Relaxed structures: Cmcm BaPdS2(010) on F-43m GaAs(110)

3 cells of BaPdS2(010) on 5 of GaAs(110), with [001] along [001]; the film is strained by +0.8% and −1.8% in the plane and +0.5% along its normal. The learned potential PET-MAD placed the film on the substrate, for up to three pairs of terminations. DFT then relaxed up to 6 Å on each side of the interface, with the rest of the substrate held and the rest of the film rigid, and the same atoms of each slab alone.

The interface (60 As, 30 Ba, 60 Ga, 30 Pd and 60 S atoms), relaxed in r2SCAN+rVV10:
240
Lattice="0 5.6497 0 -19.9747 0 0 0 0 64" pbc="T T F"
As -15.988 1.229 7.436
As -11.993 1.229 7.436
As -7.998 1.229 7.436
As -4.003 1.229 7.436
As -0.008 1.229 7.436
Ga -17.985 2.421 8.105
Ga -13.99 2.421 8.105
Ga -9.995 2.421 8.105
Ga -6 2.421 8.105
Ga -2.005 2.421 8.105
Ga -15.981 0.015 9.589
Ga -11.986 0.015 9.589
Ga -7.991 0.015 9.589
Ga -3.996 0.015 9.589
Ga -0.001 0.015 9.589
As -17.98 4.246 9.689
As -13.985 4.246 9.689
As -9.99 4.246 9.689
As -5.995 4.246 9.689
As -2 4.246 9.689
As -15.981 1.387 11.655
As -11.986 1.387 11.655
As -7.991 1.387 11.655
As -3.996 1.387 11.655
As -0.001 1.387 11.655
Ga -17.977 2.811 11.686
Ga -13.982 2.811 11.686
Ga -9.987 2.811 11.686
Ga -5.992 2.811 11.686
Ga -1.998 2.811 11.686
Ga -15.98 0 13.668
Ga -11.985 0 13.668
Ga -7.99 0 13.668
Ga -3.995 0 13.668
Ga 0 0 13.668
As -17.977 4.237 13.668
As -13.982 4.237 13.668
As -9.987 4.237 13.668
As -5.992 4.237 13.668
As -1.997 4.237 13.668
As -15.98 1.412 15.666
As -11.985 1.412 15.666
As -7.99 1.412 15.666
As -3.995 1.412 15.666
As 0 1.412 15.666
Ga -17.977 2.825 15.666
Ga -13.982 2.825 15.666
Ga -9.987 2.825 15.666
Ga -5.992 2.825 15.666
Ga -1.997 2.825 15.666
Ga -15.98 0 17.663
Ga -11.985 0 17.663
Ga -7.99 0 17.663
Ga -3.995 0 17.663
Ga 0 0 17.663
As -17.977 4.237 17.663
As -13.982 4.237 17.663
As -9.987 4.237 17.663
As -5.992 4.237 17.663
As -1.997 4.237 17.663
As -15.98 1.412 19.661
As -11.985 1.412 19.661
As -7.99 1.412 19.661
As -3.995 1.412 19.661
As 0 1.412 19.661
Ga -17.977 2.825 19.661
Ga -13.982 2.825 19.661
Ga -9.987 2.825 19.661
Ga -5.992 2.825 19.661
Ga -1.997 2.825 19.661
Ga -15.98 0 21.658
Ga -11.985 0 21.658
Ga -7.99 0 21.658
Ga -3.995 0 21.658
Ga 0 0 21.658
As -17.977 4.237 21.658
As -13.982 4.237 21.658
As -9.987 4.237 21.658
As -5.992 4.237 21.658
As -1.997 4.237 21.658
As -15.98 1.412 23.656
As -11.985 1.412 23.656
As -7.99 1.412 23.656
As -3.995 1.412 23.656
As 0 1.412 23.656
Ga -17.977 2.825 23.656
Ga -13.982 2.825 23.656
Ga -9.987 2.825 23.656
Ga -5.992 2.825 23.656
Ga -1.997 2.825 23.656
As -10.003 4.233 25.632
As -5.992 4.236 25.639
As -1.981 4.231 25.634
Ga -7.999 5.629 25.631
Ga -3.984 5.63 25.633
Ga -19.962 0.019 25.699
Ga -15.979 0.011 25.656
Ga -11.997 0.019 25.698
As -17.979 4.242 25.652
As -13.98 4.242 25.652
As -7.984 1.43 27.625
As -4 1.429 27.629
As -15.978 1.507 27.632
Ga -10.028 2.817 27.618
Ga -5.991 2.834 27.636
Ga -1.956 2.817 27.622
Ga -18.024 2.892 27.694
Ga -13.932 2.894 27.696
As -19.955 1.4 27.761
As -12.001 1.401 27.758
Ga -15.978 5.325 29.184
Ga -7.925 5.276 29.23
Ga -4.064 5.282 29.245
As -10.011 4.181 29.606
As -1.974 4.188 29.605
As -5.995 3.96 29.807
As -17.987 4.127 29.794
As -13.964 4.137 29.792
Ga -19.957 5.577 29.785
Ga -11.991 5.585 29.785
S -0.632 0.442 32.105
S -11.314 0.46 32.092
Ba -8.946 2.69 32.125
Ba -2.969 2.681 32.139
Ba -15.962 3.051 32.161
S -7.553 0.002 32.718
S -17.608 0.392 32.67
S -14.308 0.406 32.67
S -4.389 5.649 32.708
Pd -19.245 1.82 33.472
Pd -12.669 1.835 33.463
Pd -19.269 4.631 33.486
Pd -12.643 4.645 33.479
Pd -5.97 4.248 33.745
Pd -5.968 1.412 33.804
S -10.97 3.207 34.453
S -0.964 3.194 34.468
S -17.774 3.243 34.688
S -14.137 3.257 34.684
S -7.557 2.85 34.812
S -4.38 2.852 34.812
Ba -9.378 0.173 35.272
Ba -2.573 0.161 35.274
Ba -15.957 0.304 35.294
Ba -19.287 3.075 37.389
Ba -12.629 3.075 37.389
Ba -5.971 3.075 37.389
S -14.354 0.236 37.99
S -7.696 0.236 37.99
S -1.038 0.236 37.99
S -17.563 0.269 37.992
S -10.905 0.269 37.992
S -4.247 0.269 37.992
Pd -15.957 1.66 39.018
Pd -9.299 1.66 39.018
Pd -2.641 1.66 39.018
Pd -15.957 4.485 39.008
Pd -9.299 4.485 39.008
Pd -2.641 4.485 39.008
S -17.565 3.094 40.035
S -14.353 3.057 40.035
S -10.907 3.094 40.035
S -7.694 3.057 40.035
S -4.248 3.094 40.035
S -1.036 3.057 40.035
Ba -19.287 0.251 40.636
Ba -12.629 0.251 40.636
Ba -5.971 0.251 40.636
Ba -15.958 3.075 42.748
Ba -9.3 3.075 42.748
Ba -2.641 3.075 42.748
S -17.683 0.236 43.349
S -11.025 0.236 43.349
S -4.367 0.236 43.349
S -14.234 0.269 43.35
S -7.576 0.269 43.35
S -0.918 0.269 43.35
Pd -19.286 1.66 44.377
Pd -12.628 1.66 44.377
Pd -5.97 1.66 44.377
Pd -19.287 4.485 44.367
Pd -12.628 4.485 44.367
Pd -5.97 4.485 44.367
S -17.682 3.057 45.394
S -14.236 3.094 45.394
S -11.024 3.057 45.394
S -7.577 3.094 45.394
S -4.365 3.057 45.394
S -0.919 3.094 45.394
Ba -15.958 0.251 45.995
Ba -9.3 0.251 45.995
Ba -2.642 0.251 45.995
Ba -19.287 3.075 48.107
Ba -12.629 3.075 48.107
Ba -5.971 3.075 48.107
S -14.354 0.236 48.708
S -7.696 0.236 48.708
S -1.038 0.236 48.708
S -17.563 0.269 48.709
S -10.905 0.269 48.709
S -4.247 0.269 48.709
Pd -15.957 1.66 49.736
Pd -9.299 1.66 49.736
Pd -2.641 1.66 49.736
Pd -15.957 4.485 49.726
Pd -9.299 4.485 49.726
Pd -2.641 4.485 49.726
S -17.565 3.094 50.753
S -14.353 3.057 50.753
S -10.907 3.094 50.753
S -7.694 3.057 50.753
S -4.248 3.094 50.753
S -1.036 3.057 50.753
Ba -19.287 0.251 51.354
Ba -12.629 0.251 51.354
Ba -5.971 0.251 51.354
Ba -15.955 3.069 53.468
Ba -9.297 3.069 53.468
Ba -2.639 3.069 53.468
S -14.237 0.249 54.056
S -7.579 0.249 54.056
S -0.92 0.249 54.056
S -17.684 0.253 54.058
S -11.026 0.253 54.058
S -4.368 0.253 54.058
Pd -19.29 1.664 55.127
Pd -12.631 1.664 55.127
Pd -5.973 1.664 55.127
Pd -19.29 4.482 55.121
Pd -12.632 4.482 55.121
Pd -5.974 4.482 55.121
S -17.695 3.076 56.172
S -14.228 3.075 56.172
S -11.037 3.076 56.172
S -7.57 3.075 56.172
S -4.378 3.076 56.172
S -0.911 3.075 56.172
Ba -15.962 0.246 56.529
Ba -9.303 0.246 56.529
Ba -2.645 0.246 56.529

The strained slab of Cmcm BaPdS2(010) alone (30 Ba, 30 Pd and 60 S atoms), relaxed in r2SCAN+rVV10:
120
Lattice="0 5.6497 0 -19.9747 0 0 0 0 38.4" pbc="T T F"
Ba -15.96 3.066 7.049
Ba -9.301 3.066 7.049
Ba -2.643 3.066 7.049
S -17.706 0.242 7.415
S -14.214 0.242 7.416
S -11.048 0.242 7.415
S -7.556 0.242 7.416
S -4.389 0.242 7.415
S -0.897 0.242 7.416
Pd -19.288 1.652 8.457
Pd -12.63 1.652 8.457
Pd -5.972 1.652 8.457
Pd -19.288 4.481 8.457
Pd -12.63 4.481 8.457
Pd -5.972 4.481 8.457
S -17.692 3.068 9.512
S -14.227 3.066 9.513
S -11.034 3.068 9.512
S -7.569 3.066 9.513
S -4.375 3.068 9.512
S -0.911 3.066 9.513
Ba -15.961 0.241 10.093
Ba -9.302 0.241 10.093
Ba -2.644 0.241 10.093
Ba -19.289 3.067 12.218
Ba -12.63 3.067 12.218
Ba -5.972 3.067 12.218
S -14.356 0.228 12.818
S -7.698 0.228 12.818
S -1.04 0.228 12.818
S -17.565 0.261 12.82
S -10.907 0.261 12.82
S -4.248 0.261 12.82
Pd -15.959 1.652 13.846
Pd -9.301 1.652 13.846
Pd -2.642 1.652 13.846
Pd -15.959 4.477 13.837
Pd -9.301 4.477 13.837
Pd -2.643 4.477 13.837
S -14.354 3.049 14.863
S -7.696 3.049 14.863
S -1.038 3.049 14.863
S -17.567 3.086 14.863
S -10.908 3.086 14.863
S -4.25 3.086 14.863
Ba -19.289 0.243 15.465
Ba -12.631 0.243 15.465
Ba -5.973 0.243 15.465
Ba -15.96 3.067 17.577
Ba -9.301 3.067 17.577
Ba -2.643 3.067 17.577
S -17.685 0.228 18.177
S -11.027 0.228 18.177
S -4.369 0.228 18.177
S -14.236 0.261 18.179
S -7.578 0.261 18.179
S -0.919 0.261 18.179
Pd -19.288 1.652 19.205
Pd -12.63 1.652 19.205
Pd -5.971 1.652 19.205
Pd -19.288 4.477 19.196
Pd -12.63 4.477 19.196
Pd -5.972 4.477 19.196
S -17.683 3.049 20.222
S -11.025 3.049 20.222
S -4.367 3.049 20.222
S -14.237 3.086 20.222
S -7.579 3.086 20.222
S -0.921 3.086 20.222
Ba -15.96 0.243 20.824
Ba -9.302 0.243 20.824
Ba -2.643 0.243 20.824
Ba -19.289 3.067 22.936
Ba -12.63 3.067 22.936
Ba -5.972 3.067 22.936
S -14.356 0.228 23.536
S -7.698 0.228 23.536
S -1.04 0.228 23.536
S -17.565 0.261 23.538
S -10.907 0.261 23.538
S -4.248 0.261 23.538
Pd -15.959 1.652 24.564
Pd -9.301 1.652 24.564
Pd -2.642 1.652 24.564
Pd -15.959 4.477 24.555
Pd -9.301 4.477 24.555
Pd -2.643 4.477 24.555
S -14.354 3.049 25.581
S -7.696 3.049 25.581
S -1.038 3.049 25.581
S -17.567 3.086 25.581
S -10.908 3.086 25.581
S -4.25 3.086 25.581
Ba -19.289 0.243 26.183
Ba -12.631 0.243 26.183
Ba -5.973 0.243 26.183
Ba -15.957 3.061 28.296
Ba -9.299 3.061 28.296
Ba -2.641 3.061 28.296
S -17.686 0.244 28.886
S -14.238 0.241 28.884
S -11.028 0.244 28.886
S -7.58 0.241 28.884
S -4.369 0.244 28.886
S -0.922 0.241 28.884
Pd -19.292 4.474 29.95
Pd -12.633 4.474 29.95
Pd -5.975 4.474 29.95
Pd -19.291 1.656 29.955
Pd -12.633 1.656 29.955
Pd -5.975 1.656 29.955
S -17.697 3.068 31
S -14.23 3.066 31
S -11.038 3.068 31
S -7.571 3.066 31
S -4.38 3.068 31
S -0.913 3.066 31
Ba -15.963 0.238 31.358
Ba -9.305 0.238 31.358
Ba -2.647 0.238 31.358
